Relaxed point defects in H2C5Si5 (P-3m1)

Each is one defect in a periodic cell, named by the atoms that it adds and removes. Nearby atoms may have rearranged, and its site needn't be the most stable one. Unless it was free, the lattice is the bulk crystal's, which may come from another functional.

H in place of one Si atom (C90H37Si89, charge -1, atomic moments summing to 1 μB), loosely relaxed in r2SCAN+rVV10:
216
Lattice="9.2417 0 0 4.6209 8.0036 0 0 0 29.9141" pbc="T T T"
H 3.077 1.774 0.778
H 6.159 1.764 0.771
H 9.24 1.774 0.777
H 10.779 4.448 0.776
H 4.608 4.451 0.77
H 7.71 4.45 0.77
H 6.159 7.111 0.778
H 9.242 7.108 0.777
H 12.318 7.108 0.778
C 3.076 1.773 1.882
C 6.156 1.771 1.875
C 9.237 1.773 1.882
C 4.614 4.442 1.874
C 7.698 4.442 1.874
C 10.777 4.441 1.88
C 6.156 7.109 1.883
C 9.237 7.108 1.882
C 12.317 7.108 1.882
Si 1.538 0.886 2.482
Si 4.619 0.885 2.479
Si 7.698 0.886 2.479
Si 3.078 3.555 2.479
Si 6.159 3.554 2.467
Si 9.239 3.554 2.479
Si 4.618 6.221 2.48
Si 7.7 6.22 2.48
Si 10.78 6.221 2.482
C 6.16 3.555 4.338
C 1.539 0.887 4.355
C 4.62 0.886 4.352
C 7.7 0.886 4.352
C 3.079 3.554 4.352
C 9.24 3.555 4.352
C 4.62 6.222 4.354
C 7.7 6.222 4.353
C 10.781 6.222 4.357
Si 0 0.001 4.996
Si 3.082 0 4.994
Si 6.162 0.001 4.994
Si 1.541 2.668 4.995
Si 4.626 2.669 4.987
Si 7.7 2.669 4.989
Si 3.083 5.334 4.994
Si 6.163 5.33 4.988
Si 9.242 5.334 4.993
C 0.005 0 6.867
C 6.164 -0.001 6.869
C 1.542 2.669 6.863
C 4.628 2.668 6.854
C 7.703 2.667 6.854
C 3.082 5.336 6.868
C 6.166 5.328 6.858
C 9.245 5.336 6.867
C 7.702 8.002 6.865
Si 3.077 1.78 7.508
Si 6.169 1.783 7.501
Si 9.256 1.779 7.526
Si 4.627 4.444 7.499
Si 7.708 4.441 7.502
Si 10.787 4.444 7.503
Si 6.166 7.108 7.493
Si 9.243 7.118 7.501
Si 12.331 7.119 7.502
C 9.157 1.846 9.347
C 3.205 1.857 9.33
C 6.168 1.775 9.382
C 4.628 4.456 9.379
C 7.71 4.457 9.381
C 10.787 4.457 9.378
C 6.171 7.035 9.35
C 9.248 7.115 9.379
C 12.328 7.117 9.379
H 1.534 0.082 9.687
Si 4.604 0.89 10.012
Si 7.747 0.898 10.008
Si 9.257 3.538 10.001
Si 3.077 3.551 10.004
Si 6.173 3.561 9.998
Si 4.628 6.229 10.003
Si 7.71 6.227 10.003
Si 10.791 6.232 10.004
C 4.628 0.894 11.899
C 7.713 0.896 11.897
C 3.087 3.569 11.895
C 6.171 3.565 11.9
C 9.252 3.57 11.898
C 4.63 6.238 11.894
C 7.711 6.238 11.898
C 10.792 6.234 11.902
C 1.548 0.901 12.397
Si 6.168 1.778 12.495
Si 10.788 4.45 12.499
Si 4.624 4.455 12.494
Si 7.713 4.456 12.499
Si 9.246 7.122 12.501
Si 12.331 7.124 12.498
Si 3.132 1.815 12.576
Si 9.202 1.817 12.575
Si 6.168 7.067 12.583
H 6.162 1.775 13.99
H 4.617 4.461 13.989
H 7.713 4.466 13.993
H 10.792 4.45 13.996
H 9.243 7.115 13.997
H 12.332 7.112 13.995
H 3.357 1.943 14.054
H 8.971 1.944 14.054
H 6.166 6.806 14.059
H 1.534 0.885 15.903
H 4.617 0.883 15.906
H 7.693 0.883 15.905
H 3.074 3.556 15.906
H 6.155 3.553 15.903
H 9.236 3.555 15.905
H 4.612 6.22 15.906
H 7.697 6.22 15.906
H 10.776 6.221 15.906
Si 1.531 0.882 17.389
Si 4.612 0.882 17.391
Si 7.692 0.882 17.391
Si 6.152 3.55 17.39
Si 3.071 3.55 17.391
Si 9.233 3.55 17.39
Si 4.611 6.218 17.391
Si 7.693 6.218 17.391
Si 10.773 6.218 17.392
C 3.068 1.769 18.012
C 6.149 1.769 18.013
C 9.23 1.769 18.012
C 4.609 4.437 18.012
C 7.69 4.437 18.012
C 10.77 4.437 18.013
C 6.149 7.105 18.012
C 9.23 7.105 18.013
C 12.311 7.105 18.013
Si 3.072 1.772 19.899
Si 6.153 1.772 19.899
Si 9.233 1.772 19.899
Si 4.613 4.44 19.899
Si 7.693 4.44 19.899
Si 10.774 4.44 19.9
Si 6.153 7.108 19.899
Si 9.234 7.108 19.9
Si 12.314 7.108 19.9
C 1.534 0.885 20.535
C 4.615 0.885 20.535
C 7.695 0.885 20.536
C 3.075 3.553 20.535
C 6.155 3.553 20.535
C 9.236 3.553 20.535
C 4.615 6.22 20.535
C 7.695 6.22 20.535
C 10.776 6.221 20.536
Si 1.537 0.887 22.416
Si 4.617 0.887 22.417
Si 7.698 0.887 22.417
Si 3.077 3.555 22.416
Si 6.157 3.555 22.416
Si 9.238 3.555 22.416
Si 4.617 6.223 22.416
Si 7.698 6.223 22.416
Si 10.778 6.223 22.417
C 3.079 0 23.043
C 6.16 0 23.044
C 9.241 0 23.043
C 4.62 2.668 23.043
C 7.7 2.668 23.043
C 10.781 2.668 23.043
C 6.16 5.336 23.043
C 9.24 5.336 23.043
C 12.321 5.336 23.043
Si 0 0.001 24.927
Si 3.081 0.001 24.927
Si 6.162 0.001 24.927
Si 1.541 2.669 24.927
Si 4.621 2.669 24.927
Si 7.702 2.669 24.927
Si 3.081 5.337 24.927
Si 6.161 5.337 24.927
Si 9.242 5.337 24.927
C 3.083 1.782 25.554
C 6.164 1.782 25.554
C 9.245 1.782 25.554
C 4.624 4.45 25.554
C 7.704 4.45 25.554
C 10.785 4.45 25.554
C 6.164 7.118 25.554
C 9.244 7.118 25.554
C 12.325 7.118 25.554
Si 3.084 1.783 27.44
Si 6.165 1.783 27.441
Si 9.246 1.783 27.44
Si 4.624 4.451 27.44
Si 7.705 4.451 27.44
Si 10.786 4.451 27.44
Si 6.165 7.119 27.44
Si 9.245 7.118 27.44
Si 12.326 7.118 27.44
C 1.546 0.896 28.024
C 4.627 0.896 28.024
C 7.708 0.896 28.024
C 3.087 3.563 28.024
C 6.167 3.564 28.023
C 9.248 3.563 28.024
C 4.627 6.232 28.024
C 7.708 6.232 28.024
C 10.788 6.231 28.024
H 1.544 0.893 29.128
H 4.624 0.893 29.128
H 7.705 0.893 29.128
H 3.084 3.561 29.128
H 6.165 3.561 29.128
H 9.246 3.561 29.128
H 4.625 6.229 29.128
H 7.705 6.229 29.128
H 10.786 6.229 29.128

H in place of one Si atom (C90H37Si89, charge -3), loosely relaxed in r2SCAN+rVV10:
216
Lattice="9.2417 0 0 4.6209 8.0036 0 0 0 29.9141" pbc="T T T"
H 3.131 1.819 0.727
H 6.112 1.824 0.733
H 4.627 4.411 0.738
H 9.228 1.801 0.758
H 7.694 4.451 0.778
H 10.779 4.455 0.775
H 6.152 7.095 0.765
H 9.24 7.117 0.775
H 12.323 7.106 0.768
C 3.082 1.786 1.831
C 6.154 1.785 1.837
C 4.616 4.452 1.843
C 9.234 1.783 1.863
C 7.696 4.449 1.883
C 10.775 4.451 1.88
C 6.153 7.114 1.87
C 9.236 7.115 1.88
C 12.319 7.117 1.873
Si 1.534 0.893 2.465
Si 4.621 0.902 2.46
Si 7.7 0.892 2.495
Si 3.086 3.562 2.463
Si 6.149 3.559 2.473
Si 9.239 3.554 2.473
Si 4.616 6.234 2.514
Si 7.69 6.234 2.473
Si 10.789 6.235 2.474
C 4.621 0.885 4.348
C 1.663 0.967 4.281
C 7.603 0.958 4.299
C 4.625 6.125 4.314
C 3.072 3.568 4.35
C 6.169 3.567 4.358
C 9.237 3.562 4.352
C 7.698 6.225 4.353
C 10.778 6.226 4.354
Si 6.214 0.016 4.945
Si 1.529 2.649 4.949
Si 7.697 2.632 4.941
Si 4.624 2.676 4.947
Si 3.123 5.378 4.945
Si 6.117 5.359 4.942
Si 3.05 0.004 4.951
Si 9.241 5.341 4.955
H 4.607 7.979 5.859
C 4.62 2.668 6.857
C 7.701 2.67 6.859
C 10.778 2.67 6.858
C 6.162 5.336 6.861
C 9.241 5.336 6.859
C 12.32 5.338 6.862
C 7.699 8 6.859
C 10.782 8.002 6.86
C 0 0 6.969
Si 3.078 1.779 7.453
Si 6.167 1.779 7.455
Si 9.24 1.784 7.466
Si 7.699 4.447 7.455
Si 10.788 4.449 7.457
Si 4.623 4.453 7.456
Si 6.164 7.11 7.471
Si 9.244 7.119 7.456
Si 12.321 7.114 7.47
C 3.084 1.78 9.362
C 6.165 1.78 9.364
C 9.245 1.787 9.377
C 4.625 4.448 9.366
C 7.707 4.448 9.366
C 10.785 4.449 9.366
C 6.171 7.111 9.38
C 9.246 7.114 9.366
C 12.321 7.112 9.378
Si 1.546 0.892 9.979
Si 4.627 0.892 9.975
Si 7.708 0.892 9.98
Si 3.086 3.56 9.976
Si 6.168 3.56 9.977
Si 9.248 3.562 9.984
Si 4.627 6.228 9.982
Si 7.709 6.227 9.984
Si 10.787 6.227 9.984
C 1.55 0.894 11.887
C 4.63 0.893 11.882
C 7.711 0.894 11.887
C 3.089 3.562 11.883
C 6.172 3.562 11.884
C 9.251 3.563 11.891
C 4.63 6.229 11.889
C 7.713 6.228 11.891
C 10.789 6.228 11.891
Si 3.088 1.781 12.483
Si 6.167 1.781 12.484
Si 9.249 1.781 12.488
Si 4.628 4.447 12.485
Si 7.708 4.448 12.49
Si 10.789 4.448 12.49
Si 6.169 7.116 12.488
Si 9.249 7.117 12.49
Si 12.328 7.116 12.487
H 3.089 1.779 13.977
H 6.16 1.779 13.978
H 9.246 1.775 13.982
H 4.624 4.438 13.979
H 7.698 4.439 13.984
H 10.793 4.44 13.984
H 6.164 7.114 13.982
H 9.246 7.123 13.984
H 12.327 7.114 13.981
H 1.537 0.856 15.929
H 4.616 0.856 15.929
H 7.697 0.855 15.929
H 3.077 3.523 15.929
H 6.157 3.523 15.929
H 9.238 3.523 15.929
H 4.617 6.191 15.929
H 7.697 6.192 15.929
H 10.778 6.192 15.929
Si 1.533 0.853 17.419
Si 4.614 0.853 17.419
Si 7.695 0.853 17.419
Si 3.074 3.521 17.419
Si 6.154 3.521 17.419
Si 9.235 3.521 17.419
Si 4.614 6.189 17.419
Si 7.695 6.189 17.419
Si 10.775 6.189 17.419
C 3.071 1.74 18.028
C 6.152 1.74 18.028
C 9.232 1.74 18.028
C 4.611 4.408 18.028
C 7.692 4.408 18.028
C 10.773 4.408 18.028
C 6.152 7.076 18.028
C 9.232 7.076 18.028
C 12.313 7.076 18.028
Si 3.075 1.754 19.928
Si 6.155 1.754 19.928
Si 9.236 1.754 19.928
Si 4.615 4.422 19.928
Si 7.695 4.422 19.928
Si 10.776 4.422 19.928
Si 6.155 7.09 19.928
Si 9.236 7.09 19.928
Si 12.316 7.09 19.928
C 1.536 0.87 20.546
C 4.617 0.869 20.546
C 7.697 0.869 20.546
C 3.076 3.537 20.546
C 6.157 3.537 20.546
C 9.238 3.537 20.546
C 4.617 6.205 20.546
C 7.698 6.205 20.546
C 10.778 6.205 20.546
Si 1.538 0.885 22.436
Si 4.618 0.885 22.436
Si 7.7 0.885 22.437
Si 3.078 3.553 22.436
Si 6.159 3.553 22.436
Si 9.24 3.553 22.436
Si 4.619 6.221 22.437
Si 7.699 6.221 22.436
Si 10.78 6.221 22.436
C 3.08 0.001 23.051
C 6.161 0.001 23.05
C 9.241 0.001 23.051
C 4.621 2.669 23.05
C 7.701 2.669 23.051
C 10.782 2.669 23.051
C 6.161 5.337 23.051
C 9.241 5.337 23.051
C 12.322 5.337 23.051
Si 3.081 0.013 24.935
Si 6.162 0.014 24.935
Si 9.242 0.014 24.936
Si 4.622 2.681 24.935
Si 7.702 2.681 24.935
Si 10.783 2.681 24.936
Si 6.162 5.35 24.935
Si 9.243 5.349 24.935
Si 12.324 5.35 24.936
C 3.083 1.797 25.558
C 6.164 1.797 25.558
C 9.245 1.797 25.56
C 4.624 4.465 25.559
C 7.704 4.465 25.559
C 10.785 4.465 25.558
C 6.164 7.133 25.56
C 9.245 7.133 25.558
C 12.325 7.133 25.56
Si 3.084 1.803 27.443
Si 6.166 1.803 27.443
Si 9.246 1.803 27.445
Si 4.625 4.472 27.444
Si 7.706 4.471 27.443
Si 10.786 4.471 27.443
Si 6.165 7.139 27.445
Si 9.246 7.139 27.443
Si 12.327 7.139 27.445
C 1.547 0.917 28.027
C 4.628 0.917 28.024
C 7.708 0.917 28.028
C 3.087 3.585 28.024
C 6.168 3.585 28.025
C 9.248 3.585 28.027
C 4.627 6.253 28.028
C 7.708 6.253 28.027
C 10.788 6.253 28.027
H 1.546 0.917 29.131
H 4.627 0.918 29.128
H 7.703 0.917 29.132
H 3.087 3.584 29.128
H 6.164 3.582 29.128
H 9.246 3.584 29.13
H 4.624 6.25 29.132
H 7.705 6.253 29.131
H 10.788 6.253 29.13

H in place of one Si atom (C90H37Si89, charge -2, atomic moments summing to 0.7 μB), loosely relaxed in r2SCAN+rVV10:
216
Lattice="9.2417 0 0 4.6209 8.0036 0 0 0 29.9141" pbc="T T T"
H 3.077 1.776 0.774
H 6.158 1.765 0.767
H 9.239 1.776 0.773
H 4.604 4.455 0.764
H 7.711 4.455 0.765
H 10.779 4.452 0.772
H 6.159 7.113 0.774
H 9.242 7.109 0.774
H 12.316 7.11 0.774
C 3.075 1.775 1.878
C 6.155 1.774 1.871
C 9.236 1.775 1.878
C 4.613 4.445 1.868
C 7.698 4.444 1.868
C 10.776 4.444 1.876
C 6.155 7.111 1.879
C 9.236 7.11 1.878
C 12.316 7.11 1.878
Si 1.537 0.888 2.48
Si 4.619 0.888 2.477
Si 7.698 0.888 2.478
Si 3.078 3.557 2.477
Si 6.157 3.558 2.464
Si 9.238 3.557 2.477
Si 4.617 6.223 2.478
Si 7.699 6.223 2.478
Si 10.779 6.223 2.48
C 4.62 0.889 4.348
C 7.699 0.889 4.347
C 3.078 3.557 4.347
C 6.159 3.559 4.331
C 9.239 3.557 4.346
C 4.619 6.225 4.349
C 7.7 6.225 4.349
C 1.538 0.889 4.35
C 10.78 6.225 4.352
Si 3.081 0.002 4.995
Si 6.162 0.003 4.995
Si 9.241 0.003 4.997
Si 4.625 2.672 4.987
Si 7.697 2.672 4.988
Si 10.781 2.67 4.996
Si 3.082 5.336 4.994
Si 6.162 5.333 4.989
Si 9.241 5.336 4.995
C 4.629 2.672 6.848
C 7.7 2.672 6.846
C 0.003 0.003 6.862
C 3.081 0 6.861
C 6.163 0 6.865
C 10.782 2.673 6.858
C 3.082 5.338 6.864
C 6.165 5.331 6.856
C 9.245 5.338 6.864
Si 3.077 1.783 7.506
Si 6.169 1.785 7.504
Si 9.252 1.783 7.528
Si 4.626 4.447 7.505
Si 7.707 4.444 7.509
Si 10.786 4.446 7.507
Si 6.164 7.113 7.498
Si 9.243 7.119 7.507
Si 12.331 7.121 7.507
C 9.156 1.846 9.333
C 3.213 1.86 9.318
C 6.167 1.776 9.381
C 4.628 4.455 9.38
C 7.71 4.457 9.383
C 10.786 4.455 9.376
C 6.171 7.038 9.35
C 9.245 7.115 9.378
C 12.33 7.117 9.378
H 1.528 0.082 9.703
Si 4.601 0.89 10.019
Si 7.755 0.901 10.012
Si 3.076 3.546 10.013
Si 9.259 3.528 10.006
Si 6.174 3.561 10.008
Si 4.631 6.231 10.014
Si 7.706 6.228 10.016
Si 10.791 6.232 10.005
C 4.625 0.892 11.9
C 7.718 0.893 11.897
C 3.087 3.558 11.896
C 6.173 3.563 11.907
C 9.255 3.559 11.899
C 4.633 6.234 11.899
C 7.71 6.234 11.904
C 10.792 6.231 11.9
C 1.55 0.89 12.436
Si 6.171 1.77 12.494
Si 10.788 4.441 12.492
Si 4.62 4.452 12.497
Si 7.72 4.451 12.501
Si 9.243 7.12 12.497
Si 12.335 7.122 12.493
Si 3.11 1.795 12.602
Si 9.228 1.797 12.598
Si 6.17 7.085 12.611
H 6.165 1.765 13.988
H 8.868 2.007 14.047
H 10.792 4.45 13.99
H 4.61 4.453 13.99
H 7.722 4.456 13.995
H 9.251 7.113 13.995
H 12.325 7.109 13.991
H 3.465 2.006 14.051
H 6.168 6.661 14.057
H 1.534 0.878 15.896
H 4.62 0.874 15.908
H 7.69 0.874 15.907
H 6.155 3.546 15.905
H 9.236 3.549 15.906
H 3.074 3.55 15.907
H 4.611 6.213 15.907
H 7.698 6.213 15.907
H 10.776 6.214 15.908
Si 1.531 0.874 17.384
Si 4.613 0.874 17.391
Si 7.691 0.874 17.39
Si 3.072 3.543 17.391
Si 6.152 3.542 17.39
Si 9.232 3.543 17.39
Si 4.611 6.21 17.39
Si 7.693 6.21 17.391
Si 10.773 6.21 17.393
C 3.069 1.761 18.012
C 6.149 1.762 18.016
C 9.23 1.761 18.012
C 4.61 4.429 18.016
C 7.689 4.429 18.015
C 10.77 4.43 18.015
C 6.149 7.097 18.012
C 9.23 7.097 18.015
C 12.31 7.097 18.016
Si 3.072 1.767 19.9
Si 6.153 1.767 19.902
Si 9.234 1.767 19.9
Si 4.613 4.435 19.902
Si 7.693 4.435 19.902
Si 10.774 4.435 19.903
Si 6.153 7.104 19.9
Si 9.234 7.103 19.903
Si 12.314 7.103 19.903
C 1.534 0.881 20.537
C 4.615 0.881 20.536
C 7.696 0.881 20.537
C 3.075 3.548 20.536
C 6.155 3.548 20.537
C 9.236 3.548 20.537
C 4.615 6.216 20.537
C 7.695 6.216 20.537
C 10.776 6.216 20.537
Si 1.537 0.887 22.418
Si 4.617 0.887 22.418
Si 7.698 0.887 22.418
Si 3.077 3.554 22.417
Si 6.158 3.554 22.419
Si 9.239 3.554 22.418
Si 4.618 6.222 22.418
Si 7.698 6.222 22.418
Si 10.778 6.222 22.417
C 3.079 0 23.044
C 6.16 0 23.043
C 9.241 0 23.044
C 4.62 2.668 23.044
C 7.7 2.668 23.044
C 10.781 2.668 23.044
C 6.16 5.336 23.044
C 9.241 5.336 23.043
C 12.321 5.336 23.043
Si 3.081 0.005 24.925
Si 6.162 0.006 24.925
Si 9.242 0.005 24.925
Si 4.622 2.674 24.926
Si 7.702 2.673 24.926
Si 10.782 2.673 24.925
Si 6.161 5.341 24.925
Si 9.242 5.341 24.925
Si 12.323 5.341 24.925
C 3.083 1.787 25.553
C 6.164 1.787 25.554
C 9.244 1.787 25.553
C 4.623 4.455 25.553
C 7.704 4.455 25.553
C 10.785 4.455 25.553
C 6.164 7.123 25.553
C 9.245 7.123 25.553
C 12.325 7.123 25.553
Si 3.084 1.789 27.436
Si 6.165 1.789 27.436
Si 9.245 1.789 27.436
Si 4.624 4.457 27.436
Si 7.705 4.457 27.436
Si 10.786 4.457 27.436
Si 6.165 7.125 27.436
Si 9.245 7.125 27.436
Si 12.326 7.125 27.436
C 1.546 0.903 28.023
C 4.627 0.902 28.023
C 7.708 0.902 28.023
C 3.087 3.57 28.023
C 6.167 3.57 28.023
C 9.248 3.57 28.023
C 4.627 6.238 28.023
C 7.708 6.238 28.022
C 10.788 6.238 28.022
H 1.544 0.9 29.127
H 4.624 0.9 29.127
H 7.706 0.9 29.127
H 3.084 3.568 29.127
H 6.165 3.568 29.127
H 9.246 3.568 29.127
H 4.625 6.236 29.126
H 7.705 6.236 29.126
H 10.786 6.236 29.126

H in place of one C atom (C89H37Si90, charge +3), loosely relaxed in r2SCAN+rVV10:
216
Lattice="9.2417 0 0 4.6209 8.0036 0 0 0 29.9141" pbc="T T T"
H 3.062 1.781 0.839
H 6.136 1.784 0.839
H 9.221 1.783 0.838
H 4.598 4.454 0.833
H 7.678 4.456 0.839
H 10.76 4.456 0.837
H 6.144 7.119 0.839
H 9.219 7.121 0.843
H 12.298 7.119 0.838
C 3.057 1.782 1.944
C 6.136 1.783 1.944
C 9.217 1.782 1.943
C 4.595 4.451 1.938
C 7.676 4.451 1.944
C 10.757 4.451 1.942
C 6.137 7.117 1.944
C 9.217 7.118 1.948
C 12.297 7.118 1.943
Si 1.519 0.895 2.518
Si 4.599 0.895 2.523
Si 7.679 0.895 2.518
Si 3.059 3.564 2.516
Si 6.137 3.565 2.516
Si 9.22 3.564 2.517
Si 4.599 6.231 2.517
Si 7.679 6.231 2.522
Si 10.76 6.231 2.522
C 1.521 0.895 4.417
C 4.601 0.896 4.423
C 7.68 0.896 4.417
C 3.06 3.565 4.415
C 6.135 3.567 4.416
C 9.22 3.565 4.416
C 4.6 6.231 4.416
C 7.681 6.23 4.423
C 10.762 6.231 4.421
Si 3.064 0.007 5.029
Si 6.144 0.007 5.033
Si 9.223 0.007 5.021
Si 4.6 2.678 5.029
Si 7.678 2.68 5.018
Si 10.765 2.678 5.02
Si 6.141 5.346 5.03
Si 9.225 5.344 5.033
Si 12.305 5.344 5.03
C 3.067 0.007 6.941
C 6.147 0.007 6.941
C 9.224 0.009 6.93
C 4.602 2.681 6.941
C 7.669 2.687 6.92
C 10.764 2.678 6.927
C 6.141 5.346 6.944
C 9.227 5.343 6.94
C 12.308 5.343 6.937
Si 3.067 1.791 7.521
Si 6.142 1.788 7.54
Si 9.209 1.801 7.489
Si 7.686 4.462 7.542
Si 10.773 4.458 7.543
Si 6.147 7.125 7.526
Si 9.234 7.121 7.55
Si 12.31 7.119 7.543
Si 4.602 4.459 7.555
C 6.14 1.789 9.449
C 9.19 1.814 9.394
C 7.684 4.467 9.449
C 3.065 1.786 9.469
C 4.61 4.456 9.473
C 10.781 4.453 9.456
C 6.152 7.133 9.479
C 9.24 7.118 9.464
C 12.322 7.116 9.456
Si 1.486 0.933 9.854
Si 7.677 0.892 10.033
Si 9.231 3.589 10.037
Si 4.617 0.887 10.071
Si 3.075 3.564 10.083
Si 6.157 3.566 10.072
Si 4.618 6.235 10.087
Si 7.708 6.238 10.08
Si 10.788 6.229 10.081
H 1.203 1.125 11.535
C 7.736 0.872 11.948
C 9.271 3.558 11.949
C 4.665 0.859 11.985
C 3.083 3.516 12.007
C 6.184 3.556 11.98
C 7.754 6.21 11.99
C 10.826 6.211 11.989
C 4.664 6.253 12.01
Si 9.203 1.819 12.49
Si 6.207 1.792 12.609
Si 4.66 4.428 12.634
Si 7.724 4.42 12.602
Si 10.797 4.441 12.623
Si 9.295 7.084 12.628
Si 12.343 7.109 12.628
Si 3.313 1.828 12.763
Si 6.242 6.898 12.767
H 9.721 1.526 13.851
H 6.213 1.758 14.091
H 4.633 4.431 14.116
H 7.746 4.417 14.085
H 10.755 4.418 14.104
H 9.267 7.104 14.11
H 12.335 7.156 14.109
H 3.13 1.735 14.235
H 6.224 7.063 14.245
H 1.516 0.884 15.847
H 4.595 0.889 15.844
H 7.701 0.89 15.84
H 3.066 3.532 15.843
H 6.145 3.547 15.842
H 9.225 3.527 15.839
H 4.618 6.22 15.843
H 7.673 6.217 15.844
H 10.767 6.215 15.841
Si 1.521 0.878 17.347
Si 4.602 0.878 17.341
Si 7.685 0.878 17.337
Si 3.062 3.543 17.34
Si 6.143 3.545 17.337
Si 9.224 3.542 17.337
Si 4.604 6.214 17.34
Si 7.682 6.213 17.341
Si 10.764 6.213 17.334
C 3.059 1.764 17.943
C 6.141 1.764 17.939
C 9.221 1.764 17.945
C 4.599 4.432 17.939
C 7.681 4.432 17.939
C 10.76 4.431 17.938
C 6.14 7.101 17.943
C 9.221 7.1 17.938
C 12.302 7.101 17.938
Si 3.065 1.77 19.841
Si 6.146 1.77 19.838
Si 9.226 1.77 19.84
Si 4.606 4.438 19.838
Si 7.687 4.438 19.837
Si 10.767 4.438 19.836
Si 6.146 7.106 19.841
Si 9.227 7.106 19.838
Si 12.308 7.106 19.837
C 1.526 0.881 20.469
C 4.607 0.881 20.466
C 7.687 0.881 20.467
C 3.066 3.55 20.466
C 6.147 3.549 20.465
C 9.228 3.55 20.467
C 4.607 6.217 20.466
C 7.688 6.217 20.467
C 10.768 6.217 20.465
Si 1.538 0.89 22.354
Si 4.619 0.89 22.353
Si 7.699 0.889 22.352
Si 3.078 3.558 22.352
Si 6.159 3.557 22.352
Si 9.24 3.558 22.352
Si 4.619 6.226 22.353
Si 7.699 6.226 22.353
Si 10.78 6.226 22.351
C 3.077 -0.001 22.982
C 9.238 -0.001 22.982
C 4.617 2.667 22.981
C 7.698 2.667 22.981
C 10.779 2.667 22.981
C 6.158 5.335 22.981
C 9.239 5.335 22.981
C 12.319 5.335 22.981
C 10.779 8.003 22.981
Si 0.01 0.008 24.866
Si 3.091 0.008 24.866
Si 6.172 0.008 24.866
Si 1.551 2.676 24.866
Si 4.631 2.676 24.866
Si 7.712 2.676 24.866
Si 3.091 5.344 24.866
Si 6.172 5.344 24.866
Si 9.252 5.344 24.866
C 3.088 1.785 25.498
C 6.169 1.785 25.498
C 9.249 1.785 25.498
C 4.628 4.453 25.497
C 7.709 4.452 25.498
C 10.79 4.452 25.498
C 6.169 7.12 25.498
C 9.249 7.12 25.498
C 12.33 7.12 25.498
Si 3.099 1.792 27.385
Si 6.179 1.791 27.385
Si 9.26 1.791 27.385
Si 4.639 4.459 27.385
Si 7.719 4.459 27.385
Si 10.8 4.459 27.385
Si 6.179 7.127 27.385
Si 9.26 7.127 27.385
Si 12.34 7.127 27.385
C 1.558 0.902 27.971
C 4.638 0.902 27.972
C 7.719 0.902 27.972
C 3.098 3.57 27.971
C 6.179 3.57 27.971
C 9.259 3.57 27.972
C 4.638 6.238 27.971
C 7.719 6.238 27.972
C 10.799 6.238 27.972
H 1.558 0.901 29.076
H 4.638 0.901 29.076
H 7.718 0.901 29.076
H 3.098 3.569 29.076
H 6.178 3.569 29.076
H 9.258 3.569 29.076
H 4.639 6.237 29.076
H 7.719 6.237 29.076
H 10.799 6.237 29.076
